Relaxed surfaces of Pr3Ni4Ga2 (C2/m)

Miller indices refer to the conventional cell with roughly a = 10.0 Å, b = 4.1 Å, c = 8.1 Å, beta = 98.9°. A slab's termination, or an adsorbate's site, needn't be the most stable one. Unless it was free, the lattice is the bulk crystal's, which may come from another functional.

A (001) slab (2 Ga, 4 Ni and 3 Pr atoms), relaxed in RPBE:
9
Lattice="4.2205 0 0 -2.1103 5.1764 0 0 0 21.8678" pbc="T T F"
Pr 0 4.351 7.764
Ni 0 1.176 8.327
Ga 2.11 2.132 9.13
Ni 0 2.921 10.216
Pr 0 0 10.934
Ni 2.11 2.255 11.651
Ga 0 3.045 12.737
Ni 2.11 4 13.541
Pr 2.11 0.825 14.104

A (001) slab with CO added as an adsorbate (1 C, 4 Ga, 8 Ni, 1 O and 6 Pr atoms), relaxed in RPBE with the first 10 atoms held:
20
Lattice="2.1103 5.1764 0 -6.3308 5.1764 0 0 0 21.8678" pbc="T T F"
Pr -4.221 4.351 6.514
Pr 0 4.351 6.514
Ni 0 1.176 7.077
Ni -2.11 6.353 7.077
Ga -2.11 2.132 7.88
Ga -4.221 7.308 7.88
Ni 0 2.921 8.966
Ni -2.11 8.098 8.966
Pr 0 0 9.684
Pr -2.11 5.176 9.684
Ni -2.107 2.282 10.394
Ni -4.216 7.47 10.433
Ga 0.013 3.059 11.476
Ga -2.117 8.235 11.461
Ni -2.11 4.041 12.239
Ni -4.212 8.984 12.535
Pr -4.231 5.978 12.907
Pr -0.035 6.062 12.913
C -4.46 9.609 14.138
O 1.421 5.103 15.051

A (001) slab with CO added as an adsorbate (1 C, 4 Ga, 8 Ni, 1 O and 6 Pr atoms), relaxed in RPBE with the first 10 atoms held:
20
Lattice="2.1103 5.1764 0 -6.3308 5.1764 0 0 0 21.8678" pbc="T T F"
Pr -4.221 4.351 6.514
Pr 0 4.351 6.514
Ni 0 1.176 7.077
Ni -2.11 6.353 7.077
Ga -2.11 2.132 7.88
Ga -4.221 7.308 7.88
Ni 0 2.921 8.966
Ni -2.11 8.098 8.966
Pr 0 0 9.684
Pr -2.11 5.176 9.684
Ni -2.107 2.311 10.44
Ni -4.224 7.437 10.4
Ga -0.009 3.062 11.474
Ga -2.1 8.218 11.474
Ni -4.216 9.201 12.247
Ni -2.112 3.818 12.573
Pr -4.238 6.022 12.85
Pr 0.012 5.991 12.908
C -2.138 4.283 14.25
O -2.161 4.736 15.359
